Relaxed crystal structures

Cs2CuO2 (Ibam), relaxed in r2SCAN+rVV10:
{"group": "Ibam", "cell": {"a": 6.638, "b": 11.73, "c": 5.661}, "sites": [["Cu", "4a", 0, 0, 0.25], ["Cs", "8j", 0.177, 0.3482, 0], ["O", "8j", 0.0987, 0.1032, 0]]}

Cs2CuO2 (Immm), relaxed in r2SCAN+rVV10:
{"group": "Immm", "cell": {"a": 9.531, "b": 6.286, "c": 3.218}, "sites": [["Cu", "2a", 0, 0, 0], ["Cs", "4f", 0.1786, 0.5, 0], ["O", "4h", 0, 0.2002, 0.5]]}

Cs2CuB2O5 (Cc), relaxed in r2SCAN+rVV10:
{"group": "Cc", "cell": {"a": 10.019, "b": 10.281, "c": 6.022, "beta": 94.63}, "sites": [["Cu", "4a", 0, 0.0125, 0.25], ["Cs", "4a", 0.3995, 0.8733, 0.4966], ["Cs", "4a", 0.1536, 0.6371, 0.5067], ["B", "4a", 0.1885, 0.8619, 1.0141], ["B", "4a", 0.3585, 0.6859, -0.0173], ["O", "4a", 0.1697, 0.9325, 0.1987], ["O", "4a", 0.0951, 0.8271, 0.848], ["O", "4a", 0.3244, 0.8206, -0.0037], ["O", "4a", 0.3318, 0.6066, 0.1545], ["O", "4a", 0.4165, 0.6526, 0.7952]]}

CsCu(OH)3 (Cmcm), relaxed in r2SCAN+rVV10:
{"group": "Cmcm", "cell": {"a": 6.932, "b": 10.113, "c": 5.93}, "sites": [["Cu", "4a", 0, 0, 0], ["Cs", "4c", 0, 0.3147, 0.25], ["O", "8g", 0.1767, 0.0067, 0.25], ["H", "8g", 0.2948, 0.0651, 0.25], ["O", "4c", 0, 0.6417, 0.25], ["H", "4c", 0, 0.7371, 0.25]]}

Pb4CuO5 (P4), relaxed in r2SCAN+rVV10:
{"group": "P4", "cell": {"a": 8.489, "c": 5.775}, "sites": [["Cu", "1a", 0, 0, 0.033], ["Cu", "1a", 0, 0, 0.5232], ["Pb", "4d", 0.3355, 0.1643, 0.2179], ["Pb", "4d", 0.3304, 0.876, 0.7027], ["O", "4d", 0.225, 0.9654, 0.0391], ["O", "4d", 0.2042, 0.0986, 0.5482], ["O", "2c", 0, 0.5, 0.3956]]}

Tl2Bi2CuO5 (P4), relaxed in r2SCAN+rVV10:
{"group": "P4", "cell": {"a": 8.498, "c": 5.898}, "sites": [["Cu", "1a", 0, 0, 0.033], ["Cu", "1a", 0, 0, 0.5325], ["Bi", "4d", 0.316, 0.1458, 0.2297], ["Tl", "4d", 0.3542, 0.8552, 0.71], ["O", "4d", 0.2196, 0.9527, 0.0626], ["O", "4d", 0.2069, 0.0972, 0.5402], ["O", "2c", 0, 0.5, 0.3474]]}

PbBi2CuO5 (P-4), relaxed in r2SCAN+rVV10:
{"group": "P-4", "cell": {"a": 6.619, "c": 6.157}, "sites": [["Cu", "1a", 0, 0, 0], ["Cu", "1b", 0, 0, 0.5], ["Pb", "2g", 0, 0.5, 0.2635], ["Bi", "4h", 0.461, 0.2336, 0.2498], ["O", "4h", 0.2659, 0.1368, -0.0186], ["O", "4h", 0.1939, 0.2185, 0.4438], ["O", "1c", 0.5, 0.5, 0], ["O", "1d", 0.5, 0.5, 0.5]]}

CuPt3O6 (Cmmm), relaxed in HSE06+D3:
{"group": "Cmmm", "cell": {"a": 7.069, "b": 9.834, "c": 3.108}, "sites": [["Pt", "2a", 0, 0, 0], ["Cu", "2b", 0.5, 0, 0], ["Pt", "4f", 0.25, 0.25, 0.5], ["O", "4j", 0, 0.3531, 0.5], ["O", "8p", 0.2078, 0.1294, 0]]}

PbCuTeO4 (Cc), relaxed in r2SCAN+rVV10:
{"group": "Cc", "cell": {"a": 9.282, "b": 8.219, "c": 5.707, "beta": 106.63}, "sites": [["Cu", "4a", 0, -0.0072, 0], ["Te", "4a", 0.1972, 0.324, 0.2257], ["Pb", "4a", 0.8422, 0.6411, 0.7967], ["O", "4a", 0.1841, 0.1159, 0.0683], ["O", "4a", 0.812, 0.885, 0.9712], ["O", "4a", 0.8893, 0.1999, 0.9569], ["O", "4a", 0.119, 0.7958, -0.0112]]}

BaCuTeO4 (Cc), relaxed in r2SCAN+rVV10:
{"group": "Cc", "cell": {"a": 9.352, "b": 7.469, "c": 6.587, "beta": 101.84}, "sites": [["Cu", "4a", 0, 1.0226, 0], ["Te", "4a", 0.2063, 0.3342, 0.2599], ["Ba", "4a", 0.823, 0.6623, 0.7822], ["O", "4a", 0.1875, 0.1233, 0.0855], ["O", "4a", 0.8112, 0.9486, 1.0253], ["O", "4a", 0.8912, 0.2546, 0.9027], ["O", "4a", 0.0929, 0.789, 0.9535]]}

SrCuTeO4 (Cc), relaxed in r2SCAN+rVV10:
{"group": "Cc", "cell": {"a": 9.205, "b": 7.523, "c": 6.142, "beta": 104.06}, "sites": [["Cu", "4a", 0, 0.0101, 0], ["Te", "4a", 0.1993, 0.3358, 0.2516], ["Sr", "4a", 0.8265, 0.6528, 0.7898], ["O", "4a", 0.193, 0.1099, 0.0886], ["O", "4a", 0.8038, 0.9302, 0.986], ["O", "4a", 0.8907, 0.2443, 0.9236], ["O", "4a", 0.0914, 0.7729, -0.0286]]}
